Relaxed structures: amorphous As22Ge10Sb10Te58

A learned potential made each cell by melting and quenching, and DFT then relaxed it at 0 K.

A cell of the glass, with its volume free (As22Ge10Sb10Te58), relaxed in r2SCAN+rVV10:
100
Lattice="14.7461 0 0 0 14.7461 0 0 0 14.7461" pbc="T T T"
Te 7.218 1.368 0.131
Sb 10.736 3.989 0.113
As 4.218 5.709 0.149
As 4.193 3.215 0.391
Te 9.885 0.854 0.601
Te 12.74 9.827 0.7
Te 1.643 12.348 0.735
Te 9.524 7.467 0.95
Te 1.115 6.837 1.334
Te 9.171 11.57 1.266
Te 5.631 8.823 1.438
Te 7.944 4.484 1.615
Te 13.459 0.526 1.932
As 5.191 6.27 2.383
As 0.43 9.251 2.442
Sb 11.835 11.949 2.44
Te 12.753 4.443 2.605
Sb 0.925 2.212 2.671
As 12.291 7.064 2.707
Ge 2.964 7.031 3.175
Te 2.993 9.688 3.258
Te 2.473 0.033 3.637
Sb 5.739 1.587 3.576
Te 3.988 3.769 3.723
As 6.47 12.756 3.831
Te 8.364 2.91 3.861
Te 8.956 13.554 4.075
As 14.21 7.803 4.249
Te 10.944 9.853 4.151
Te 14.486 11.706 4.182
As 10.941 5.663 4.312
Te 6.871 10.318 4.702
Te 12.597 14.303 5.009
Te 0.238 3.518 5.518
As 2.687 6.232 5.535
As 13.251 9.789 5.489
As 7.014 4.994 5.596
Te 8.675 7.133 5.608
Te 11.567 2.092 5.708
Te 5.136 7.064 5.959
Ge 4.006 9.721 5.979
Ge 5.803 13.381 6.113
Sb 2.343 1.56 6.167
Te 3.395 12.351 6.165
Sb 9.154 11.471 6.274
Te 5.579 1.237 6.409
Te 12.481 6.031 6.429
Te 9.19 1.025 6.73
Te 1.61 8.445 6.693
Te 11.906 12.703 7.334
Te 0.652 14.303 7.46
Sb 11.377 8.364 7.839
Te 6.845 4.289 8.117
Te 7.437 13.023 8.085
Te 0.317 4.385 8.224
Ge 5.3 9.621 8.346
As 8.924 7.196 8.379
As 10.614 4.037 8.572
Te 8.022 9.682 8.659
Te 0.641 10.816 8.721
As 8.717 2.517 8.87
Ge 2.528 12.853 8.918
Te 12.703 2.32 9.184
Te 2.463 2.62 9.25
Te 4.671 0.462 9.709
Te 11.595 14.49 9.685
Ge 0.389 0.927 9.804
Te 13.065 7.29 9.829
Te 4.735 7.395 9.86
As 1.938 7.307 10.035
Te 11.006 10.92 10.119
Te 4.792 11.365 10.384
As 1.778 9.704 10.814
As 10.746 4.927 10.903
Ge 13.526 11.996 11.068
Te 1.27 13.684 11.415
Te 8.995 7.33 11.483
As 13.111 4.441 11.62
Ge 5.237 9.179 11.803
Te 8.46 13.486 11.753
Sb 11.662 8.663 11.905
As 4.283 0.31 12.284
Te 9.165 3.395 12.332
Te 1.896 6.196 12.296
Sb 10.624 0.645 12.48
Te 4.627 2.901 12.489
As 7.64 9.489 12.491
Te 14.582 9.909 12.59
Ge 6.481 14.146 13.239
Te 12.943 2.494 13.384
Te 6.426 5.654 13.428
As 3.304 11.771 13.513
Te 12.362 13.023 13.46
Te 12.636 6.152 13.622
Te 3.236 9.005 13.593
Sb 0.031 14.383 14.195
Ge 7.297 7.939 14.387
As 10.262 9.703 14.493
Te 5.705 11.983 14.592
Te 1.632 2.895 14.736

A cell of the glass, with its volume free (As22Ge10Sb10Te58), relaxed in r2SCAN+rVV10:
100
Lattice="14.9141 0 0 0 14.9141 0 0 0 14.9141" pbc="T T T"
As 9.054 1.865 0.443
Te 4.229 4.831 1
Ge 14.177 2.274 1.171
Te 11.227 14.527 1.192
Te 14.232 4.894 1.264
Te 7.144 0.215 1.383
Te 1.856 1.812 1.406
Te 12.381 8.306 1.472
Te 0.062 13.351 1.452
As 1.743 10.402 1.593
Te 2.46 7.913 1.835
Ge 11.965 10.871 1.917
Te 9.339 11.045 1.867
Te 3.707 13.622 2.04
Te 6.79 8.005 2.399
As 4.045 11.035 2.376
Te 8.026 4.079 2.826
Ge 9.238 13.65 2.772
Ge 5.901 5.634 2.907
Te 12.659 1.327 3.101
Sb 1.362 4.53 3.2
Te 10.501 7.336 3.336
Ge 7.121 1.743 3.57
As 11.678 5.055 4.089
Te 0.867 7.318 4.136
Te 12.471 11.98 4.309
Te 4.745 1.882 4.516
Te 6.409 11.446 4.736
Te 1.064 14.781 4.881
Te 14.455 3.175 4.986
Te 8.99 0.719 5.12
As 5.52 8.802 5.051
Te 4.625 5.784 5.188
Te 2.176 11.012 5.192
Sb 8.947 10.361 5.346
As 7.796 7.873 5.437
Ge 14.842 12.375 5.37
As 3.268 13.439 5.512
Sb 13.566 6.096 5.667
Te 12.078 8.653 5.914
Te 9.749 4.883 5.979
Ge 5.982 3.605 6.231
As 2.168 2.752 6.973
As 9.376 2.497 7.058
Te 10.308 13.099 7.408
Te 11.735 1.382 7.5
Te 14.34 9.486 7.483
Te 2.182 6.727 7.588
As 14.101 12.098 7.731
As 0.915 0.726 7.757
Te 4.815 9.128 7.766
Te 7.798 7.596 8.128
Sb 5.906 11.705 8.105
Sb 10.617 6.871 8.213
Te 8.778 10.799 8.235
Sb 2.957 13.964 8.233
Te 4.404 3.025 8.327
Te 13.282 4.98 8.338
Ge 1.019 4.514 8.375
As 1.5 11.705 8.64
Te 7.184 14.907 9.271
Ge 9.661 14.174 9.703
As 3.576 6.344 9.819
Te 11.389 9.121 10.014
As 11.155 1.211 10.061
Te 0.204 1.546 10.388
Te 9.843 5.024 10.39
As 13.89 8.165 10.483
Te 12.94 14.255 10.699
Te 1.763 4.679 10.872
Te 5.096 11.546 10.867
Te 2.75 8.556 11.055
Te 0.863 12.113 11.157
Te 3.875 0.762 11.34
Sb 12.403 4.265 11.34
Ge 5.905 13.969 11.359
Te 7.421 8.416 11.575
Te 10.521 12.638 11.573
As 13.748 10.411 11.656
Te 7.686 2.64 12.089
Te 6.106 6.018 12.258
Sb 10.171 7.557 12.3
Te 13.29 6.677 12.647
As 1.154 0.716 12.751
As 9.229 0.776 13.093
Te 7.563 13.562 13.287
Te 4.494 2.559 13.431
Te 2.21 7.27 13.42
Te 13.526 1.139 13.804
As 1.893 2.855 13.876
Te 8.642 9.564 13.864
Te 11.452 3.557 14.021
Te 14.442 9.785 14.123
As 2.535 10.888 14.191
As 7.532 3.702 14.531
Te 9.488 5.501 14.631
Sb 4.844 7.302 14.552
Sb 12.968 12.247 14.75
As 2.204 13.352 14.801
Te 5.13 10.758 14.852

A cell of the glass, with its volume free (As22Ge10Sb10Te58), relaxed in r2SCAN+rVV10:
100
Lattice="14.958 0 0 0 14.958 0 0 0 14.958" pbc="T T T"
Te 3.327 8.931 0.246
Te 7.684 8.315 0.26
Te 13.131 3.673 0.427
Te 14.495 9.245 0.391
Sb 11.733 8.46 0.463
Te 1.336 1.048 0.927
Ge 7.273 2.056 1.306
Te 1.984 4.999 1.317
Te 5.969 12.144 1.319
As 9.698 2.68 1.361
As 5.725 4.036 1.605
As 9.563 5.157 1.559
Te 9.851 12.125 1.624
Sb 4.029 14.313 1.724
Te 2.144 12.349 2.322
Te 11.102 9.973 2.808
Te 13.759 13.409 2.814
As 1.727 7.036 3.028
Sb 4.339 10.62 3.028
Sb 11.105 14.322 2.962
Te 7.446 5.403 3.082
Te 7.48 0.498 3.413
Te 14.306 2.59 3.548
Te 4.104 3.139 3.522
Te 13.19 6.487 3.511
Ge 7.625 12.18 3.638
Te 0.177 9.863 3.843
Te 4.276 7.155 3.876
Te 7.454 9.413 3.963
Sb 4.908 0.026 4.483
Te 10.484 2.848 4.654
Ge 12.724 4.219 4.845
As 1.341 5.464 4.978
Sb 13.965 12.18 5.343
Te 10.25 12.565 5.254
As 3.804 5.103 5.429
Ge 13.996 8.137 5.409
Te 5.208 12.274 5.357
As 0.358 1.323 5.612
Te 1.734 12.793 5.821
Te 8.55 4.214 6.091
Te 10.436 7.22 6.083
Te 13.007 0.287 6.285
As 12.005 9.312 6.329
As 6.298 9.55 6.293
As 0.727 7.008 6.848
As 2.698 8.61 6.969
As 7.541 0.02 7.063
Te 6.458 6.963 7.141
As 0.609 3.214 7.216
Te 13.213 4.361 7.394
Te 9.924 13.911 7.634
Te 3.802 1.645 7.679
As 8.312 10.06 7.671
As 5.886 13.548 8.248
As 5.861 3.153 8.261
Te 3.634 6.705 8.57
Ge 9.789 6.852 8.582
Sb 1.822 12.861 8.657
Te 9.249 4.321 8.838
Ge 13.455 0.16 8.856
Te 12.532 9.614 8.886
As 7.526 1.513 9.048
Ge 7.165 11.662 9.145
As 7.757 8.14 9.167
Te 2.322 10.092 9.176
Te 0.663 1.529 9.266
Te 14.048 12.638 9.406
Te 1.108 6.35 10
Te 11.93 7.159 10.008
As 3.955 0.886 10.325
Te 11.419 0.85 10.323
As 4.418 3.33 10.293
As 6.202 14.838 10.351
Te 9.038 12.497 10.761
Te 5.277 10.931 10.872
Te 12.593 3.072 11.432
Te 5.229 6.672 12.201
Te 2.027 7.623 12.348
Te 1.331 11.887 12.29
Te 5.911 3.909 12.448
Te 1.719 3.508 12.553
Te 9.9 6.35 12.57
Te 14.327 8.764 12.567
Sb 8.625 8.971 12.622
Te 7.159 11.877 12.792
Sb 0.491 0.288 13.274
Te 4.355 0.111 13.356
Te 11.006 10.307 13.431
Te 13.338 5.843 13.536
Te 7.122 1.074 13.729
Ge 13.204 1.745 13.654
Te 9.563 2.922 13.711
Te 3.551 11.397 13.808
Te 13.907 13 13.828
Ge 1.002 5.623 13.934
As 8.3 5.278 14.366
Te 11.561 14.848 14.529
Sb 3.45 2.527 14.572
Ge 5.306 6.998 14.899

A cell of the glass, with its volume free (As22Ge10Sb10Te58), relaxed in r2SCAN+rVV10:
100
Lattice="14.8436 0 0 0 14.8436 0 0 0 14.8436" pbc="T T T"
Te 12.104 6.39 0.046
Ge 10.919 0.404 0.157
Ge 14.371 7.937 0.348
As 2.356 12.175 0.262
As 14.708 12.217 0.319
Te 5.866 11.601 0.558
Te 4.113 1.411 0.833
As 2.791 5.501 0.827
Te 11.008 12.756 0.794
Ge 5.748 8.129 1.34
As 8.925 3.198 1.448
Te 8.347 7.828 1.398
As 6.287 0.114 1.687
As 2.258 10.196 1.699
Te 14.431 0.62 2.141
Te 11.321 2.132 2.137
Te 14.109 4.918 2.245
Te 5.047 5.75 2.157
Te 13.049 9.194 2.429
As 4.692 10.172 2.364
Sb 2.618 13.997 2.407
As 1.294 6.552 2.547
As 13.994 12.806 2.687
Te 9.022 12.944 2.681
Te 3.254 2.997 3.102
Te 7.26 2.055 3.207
As 9.423 9.064 3.522
Te 5.142 13.623 3.701
Te 11.069 5.493 3.886
Te 1.297 11.878 3.965
Ge 9.565 0.471 4.105
As 14.256 8.334 4.606
Te 7.375 10.277 4.593
Te 7.295 5.62 4.823
Te 2.041 5.322 4.883
Te 2.039 1.201 5.053
Ge 9.41 7.09 5.051
Te 11.265 11.198 5.195
As 14.605 4.056 5.299
Ge 13.141 6.146 5.372
Te 12.109 14.755 5.364
As 5.348 7.293 5.549
Te 2.624 8.966 5.896
Te 7.98 13.835 5.865
Te 9.467 2.951 6.138
Te 13.415 10.015 6.553
Ge 4.005 0.196 6.749
As 11.971 2.237 6.67
As 6.744 8.942 6.742
Te 5.73 2.462 6.842
Te 0.126 14.197 6.839
Te 4.6 10.651 6.876
Sb 10.624 13.063 7.344
Te 10.05 7.554 7.548
Te 2.125 12.369 7.721
Sb 8.05 1.093 7.756
Te 4.839 5.964 7.784
Te 0.301 3.925 7.94
Te 12.319 5.89 7.86
Sb 1.861 7.554 8.349
Sb 7.702 5.036 8.811
Te 8.852 10.975 8.756
Te 6.197 13.025 8.781
Te 11.638 1.193 9.013
Te 2.954 1.138 9.124
Sb 14.81 1.19 9.134
Te 12.823 12.14 9.066
Te 0.615 9.804 9.631
Te 5.477 3.299 9.847
Te 4.166 8.01 9.823
As 11.077 10.452 10.049
Sb 3.378 13.285 10.148
Te 9.512 3.473 10.784
Te 7.561 7.022 10.779
As 13.646 8.294 11.049
Sb 12.696 4.661 11.138
Ge 6.958 12.878 11.276
Te 0.66 13.527 11.347
Ge 7.036 1.701 11.508
Te 0.277 6.194 11.507
Te 2.774 10.26 11.509
Te 9.364 13.895 11.515
As 7.045 10.424 11.57
Te 1.391 2.639 12.041
As 10.799 11.754 12.135
Te 11.173 6.853 12.218
Te 5.278 14.405 12.545
Sb 8.393 5.197 12.739
Te 5.793 3.758 12.782
Te 12.598 0.55 12.985
As 1.754 0.28 13.111
Te 13.784 9.785 13.244
As 5.156 10.291 13.207
Te 9.02 10.207 13.266
As 5.275 7.896 13.781
Sb 12.412 3.645 13.854
Te 2.655 7.796 14.241
Te 8.641 1.446 14.319
Ge 14.609 14.614 14.518
Te 0.305 3.606 14.575

A cell of the glass, with its volume free (As22Ge10Sb10Te58), relaxed in r2SCAN+rVV10:
100
Lattice="14.8995 0 0 0 14.8995 0 0 0 14.8995" pbc="T T T"
Te 0.259 2.264 0.517
Te 2.976 3.047 0.694
Te 11.61 13.895 0.783
Te 6.824 7.772 0.937
Te 6.374 3.929 1.055
Ge 12.289 4.743 1.434
Te 14.875 12.699 1.442
Te 9.147 0.215 1.598
Te 3.253 7.798 1.552
Te 2.789 12.864 1.664
Te 14.537 5.986 1.975
Te 6.064 12.371 1.978
Te 12.308 9.873 2.085
Sb 0.901 9.164 2.36
Te 6.005 1.028 2.514
Te 12.438 2.383 2.583
Te 10.361 5.985 2.727
As 8.949 9.542 3.077
As 9.956 2.006 3.4
Sb 10.546 11.786 3.356
Te 6.725 5.596 3.577
Ge 11.814 7.907 3.773
Te 2.72 11.012 3.792
As 4.139 4.676 3.914
Te 6.528 10.113 3.975
Te 14.254 13.491 4.006
As 6.7 13.833 4.004
Te 1.361 3.408 4.218
As 13.747 6.461 4.449
Ge 4.917 2.37 4.517
As 0.756 8.014 4.837
Te 2.719 1.014 5.019
As 9.925 8.652 5.232
Te 10.431 0.273 5.316
As 3.925 7.712 5.347
As 14.178 9.927 5.374
As 0.843 11.876 5.507
Te 6.574 7.753 5.732
Te 4.605 13.454 5.682
Te 10.274 4.334 6.122
Te 10.762 10.968 6.087
Te 6.85 2.182 6.321
As 1.395 5.019 6.342
As 3.899 5.404 6.307
Te 13.912 1.873 6.404
Ge 11.344 2.111 7.229
Te 3.275 9.509 7.212
Sb 13.559 14.027 7.25
Ge 5.955 14.844 7.432
Ge 14.153 9.208 7.711
As 12.982 7.013 7.786
Te 7.32 10.706 8.002
Te 1.251 3.273 8.329
Te 8.009 13.397 8.271
Ge 9.631 5.443 8.4
Te 7.083 5.981 8.675
As 10.762 7.67 8.694
As 1.405 8.439 8.727
Te 12.89 11.119 8.975
Te 0.88 14.241 8.953
Te 11.358 14.472 8.978
Sb 6.083 3.399 9.309
Te 12.357 3.44 9.412
Te 4.442 0.469 9.505
Te 8.622 1.948 9.48
Te 3.179 5.005 9.797
As 13.898 6.433 10.057
Te 5.704 9.658 10.061
Ge 14.891 12.179 10.309
As 10.02 3.987 10.38
Te 1.826 10.272 10.549
Sb 5.673 13.181 10.894
As 11.582 6.929 10.951
Sb 13.121 0.714 11.057
Te 9.749 10.471 11.058
As 13.409 8.548 11.241
As 2.143 1.541 11.848
Ge 7.593 9.206 11.831
Te 8.205 6.688 11.99
Ge 3.355 3.69 12.052
Te 3.751 7.826 12.127
Sb 9.658 13.753 12.123
Te 5.939 3.194 12.228
Te 3.242 12.822 12.334
Te 13.806 13.138 12.478
Te 10.958 1.287 12.797
Te 14.861 2.87 12.771
Te 7.05 14.323 13.068
Te 11.017 10.217 13.529
Te 14.063 7.612 13.627
Sb 5.488 5.834 13.74
Te 11.899 4.914 13.779
Te 3.288 0.343 13.863
As 2.797 5.164 13.985
Te 0.527 10.003 14.078
Te 6.937 10.091 14.214
Sb 3.407 9.66 14.265
As 9.793 12.37 14.502
Sb 9.402 6.868 14.639
Te 8.99 4.041 14.803

A cell of the glass, with its volume free (As22Ge10Sb10Te58), relaxed in r2SCAN+rVV10:
100
Lattice="15 0 0 0 15 0 0 0 15" pbc="T T T"
Te 7.319 7.683 0.051
Te 5.183 4.454 0.342
Te 1.694 14.354 0.619
Te 6.016 14.565 0.702
As 8.659 14.525 0.853
Te 14.208 5.801 1.132
Ge 11.829 6.933 1.273
Te 9.926 5.208 1.415
Sb 7.476 10.128 1.502
Te 10.353 10.393 1.51
Te 2.328 8.535 1.559
Te 8.643 2.179 1.728
As 14.739 8.65 1.786
As 2.161 12.065 1.893
As 0.324 2.487 2.224
Te 12.706 2.907 2.152
Te 11.869 13.608 2.165
As 6.144 1.566 2.419
As 0.045 0.039 2.596
Te 14.726 11.319 2.566
Te 2.923 5.122 2.867
As 9.397 13.658 3.102
Te 11.674 8.6 3.283
Te 5.326 12.98 3.399
As 12.274 0.784 3.599
Te 5.345 8.342 3.622
Sb 8.9 6.528 3.756
Te 3.223 1.362 3.91
As 9.807 0.908 4.119
Te 6.989 4.437 4.097
As 6.751 0.043 4.325
Sb 1.06 3.614 4.576
Te 1.479 14.276 4.669
Te 14.078 5.768 4.766
Sb 4.716 5.916 4.946
As 1.889 8.288 5.509
Te 0.453 10.535 5.669
Te 5.114 1.315 5.95
Ge 5.423 9.662 5.888
Te 11.389 10.779 5.852
Sb 13.087 12.945 5.864
Te 10.408 5.618 6.032
Te 4.525 12.103 5.953
Te 8.09 9.252 6.183
Sb 9.04 12.259 6.481
Te 10.795 14.642 6.496
Te 14.338 1.707 6.69
As 0.242 6.951 6.82
Sb 8.213 4.258 7.244
Te 3.637 8.525 7.494
Te 2.077 5.227 7.611
Te 7.925 0.457 7.707
Sb 11.845 2.619 8.011
Te 2.526 14.347 8.184
Te 6.646 6.389 8.282
Ge 0.355 3.399 8.383
Te 0.739 10.584 8.557
As 8.132 8.591 8.754
Te 13.992 12.736 8.795
Te 5.982 11.663 9.101
As 10.27 7.359 9.189
Te 12.509 8.77 9.338
Te 9.396 11.803 9.263
Te 13.268 4.631 9.398
Te 5.698 2.684 9.471
Te 9.504 3.844 9.842
Ge 11.92 11.299 9.79
Ge 9.156 1.179 9.884
Ge 4.245 13.528 9.863
Te 11.723 0.482 9.974
Te 1.845 2.161 10.116
Ge 5.552 0.441 10.837
As 1.477 4.519 11.344
Te 5.011 8.382 11.278
Ge 6.32 10.578 11.485
Te 9.115 7.207 11.554
As 3.697 5.481 11.747
Te 7.937 0.091 11.917
Ge 5.128 3.51 11.883
Te 3.034 12.504 11.972
Sb 13.778 2.067 12.205
Te 8.789 9.92 12.28
Te 11.775 11.983 12.366
Te 4.002 1.318 12.788
Te 0.674 8.033 12.82
Te 11.493 3.511 13.097
As 5.343 12.11 13.181
Te 7.137 4.245 13.346
Sb 13.853 5.872 13.323
Te 14.113 13.133 13.337
Te 0.877 3.497 13.689
Ge 5.009 8.11 13.86
Te 11.932 8.163 13.926
Te 10.817 0.896 14.001
As 3.468 6.099 14.164
As 13.402 0.485 14.374
As 14.219 9.514 14.44
Te 8.461 12.009 14.588
As 4.727 10.404 14.864
As 2.266 10.565 14.898
